Relaxed structures: HfSi on InAlAs2(001)

The contact is strained to fit the semiconductor's face, in one or more orientations, and the learned potential PET-MAD chose the terminations. DFT then relaxed each cell, with the semiconductor's middle held.

A periodic cell with two interfaces (Al24As55Hf41In24Si30), relaxed in r2SCAN:
174
Lattice="4.1556 8.3112 0 -8.3112 8.3112 0 -3.4118 2.857 37.6504" pbc="T T T"
As -2.078 4.156 0
As 2.078 4.156 0
As -6.233 8.311 0
As -2.078 8.311 0
As 2.078 8.311 0
As -2.078 12.467 0
In -2.078 2.078 1.603
In -6.233 6.233 1.603
In -2.078 6.233 1.603
In 2.078 6.233 1.603
In -6.233 10.389 1.603
In -2.078 10.389 1.603
As 0 2.078 3.206
As -4.156 6.233 3.206
As 0 6.233 3.206
As -4.156 10.389 3.206
As 0 10.389 3.206
As -4.156 14.545 3.206
Al -4.156 4.156 4.554
Al 0 4.156 4.554
Al -8.311 8.311 4.554
Al -4.156 8.311 4.554
Al 0 8.311 4.554
Al -4.156 12.467 4.554
As -6.236 8.242 5.841
As -2.071 8.355 5.877
As 2.076 8.356 5.903
As -2.075 12.429 5.935
As -6.231 12.454 5.902
As -2.083 4.113 5.97
In -6.296 10.3 7.413
In -6.215 6.218 7.51
In -2.021 6.287 7.454
In -6.079 14.574 7.457
In -2.141 10.356 7.581
In 2.002 10.345 7.66
As 0.126 6.319 9.002
As -4.091 6.441 9.044
As -8.275 10.119 9.127
As -4.295 10.247 9.093
As -4.08 14.601 9.183
As -0.153 10.37 9.34
Al 0.116 4.08 10.043
Al -4.379 12.402 10.213
Al -4.012 4.39 10.323
Al 0.12 8.189 10.693
Al -4.498 8.299 10.749
Al -7.985 8.203 10.988
As -1.884 3.845 11.314
As -6.364 13.001 11.615
As 2.047 8.634 12.222
As -1.456 7.165 12.319
As -7.151 10.208 12.415
As -3.446 11.78 12.353
As -4.785 5.365 12.46
Hf -0.208 4.623 13.226
Hf -5.975 7.867 13.193
Hf -2.674 9.434 13.244
Hf 0.806 11.266 13.262
Hf -5.09 14.6 13.257
Hf -5.508 11.247 14.218
Hf 0.305 7.918 14.29
Hf -3.051 6.23 14.373
Hf -8.862 9.57 14.351
Hf -2.213 12.87 14.396
Si -4.385 8.836 15.125
Si -1.025 10.464 15.098
Si -6.846 13.878 15.136
Si -1.833 3.851 15.189
Si -3.476 15.494 15.161
Si -7.78 11.654 15.729
Si -5.305 6.634 15.786
Si -2 8.315 15.767
Si 1.327 9.971 15.764
Si -4.513 13.308 15.751
Hf -4.104 4.188 16.648
Hf -0.78 5.902 16.621
Hf -6.578 9.215 16.638
Hf -3.285 10.865 16.627
Hf -5.76 15.866 16.627
Hf -1.176 2.562 17.698
Hf -3.694 7.56 17.723
Hf -0.372 9.224 17.715
Hf -6.188 12.549 17.712
Hf -2.862 14.199 17.719
Si -2.407 4.978 18.574
Si 0.923 6.639 18.569
Si -8.207 8.293 18.574
Si -4.891 9.969 18.587
Si -1.581 11.618 18.579
Si 1.898 8.833 19.147
Si -4.754 5.51 19.176
Si -1.437 7.173 19.163
Si -7.232 10.504 19.16
Si -3.919 12.164 19.182
Hf -5.945 7.928 20.04
Hf -2.629 9.586 20.041
Hf 0.687 11.233 20.009
Hf -8.455 12.896 20.009
Hf -5.117 14.565 20.012
Hf -3.05 6.266 21.126
Hf 0.255 7.924 21.079
Hf -8.868 9.598 21.067
Hf -5.543 11.265 21.121
Hf -2.208 12.914 21.136
Si -6.834 13.785 21.942
Si -1.842 3.822 21.961
Si -4.312 8.838 22.01
Si -0.99 10.479 22
Si -3.487 15.467 21.965
Si -5.298 6.637 22.641
Si 1.348 9.941 22.555
Si -7.834 11.616 22.625
Si -4.485 13.31 22.638
Si -1.971 8.308 22.655
Hf -5.818 15.877 23.322
Hf -4.098 4.219 23.427
Hf -0.812 5.9 23.392
Hf -6.624 9.272 23.373
Hf -3.255 10.926 23.478
Hf -0.265 9.17 24.518
Hf -9.569 10.805 24.526
Hf -6.226 12.65 24.474
Hf -3.719 7.575 24.554
Hf -2.91 14.369 24.555
As -8.313 8.378 25.242
As -5.051 10.227 25.331
As -7.456 15.117 25.31
As -2.492 5.132 25.383
As -1.571 11.643 25.501
As -5.413 6.903 26.465
In -8.366 12.536 26.629
Hf -3.432 3.07 26.787
In -1.716 8.836 27.024
In -5.179 13.265 27.153
In -9.525 9.5 27.335
In -5.533 9.147 27.713
In -1.392 13.188 27.971
As 0.599 9.221 28.8
As -7.393 13.299 28.946
As -3.102 4.767 28.976
As -3.333 9.098 29.117
As -7.672 9.203 29.173
As -3.569 13.22 29.258
Al -7.599 15.4 30.229
Al -3.366 6.927 30.332
Al 0.762 11.13 30.417
Al -7.567 11.314 30.424
Al -3.408 11.121 30.52
Al -3.459 15.379 30.476
As -5.463 7.002 31.713
As -1.306 7.014 31.706
As -5.578 15.351 31.729
As -9.636 11.173 31.773
As -5.509 11.159 31.79
As -1.305 11.167 31.781
In -5.49 9.09 33.352
In -1.334 9.09 33.352
In -9.645 13.246 33.352
In -5.49 13.246 33.352
In -1.334 13.246 33.352
In -5.49 17.402 33.352
As -3.412 4.935 34.955
As -7.567 9.09 34.955
As -3.412 9.09 34.955
As -7.567 13.246 34.955
As -3.412 13.246 34.955
As -7.567 17.402 34.955
Al -3.412 7.013 36.303
Al -7.567 11.168 36.303
Al -3.412 11.168 36.303
Al 0.744 11.168 36.303
Al -7.567 15.324 36.303
Al -3.412 15.324 36.303
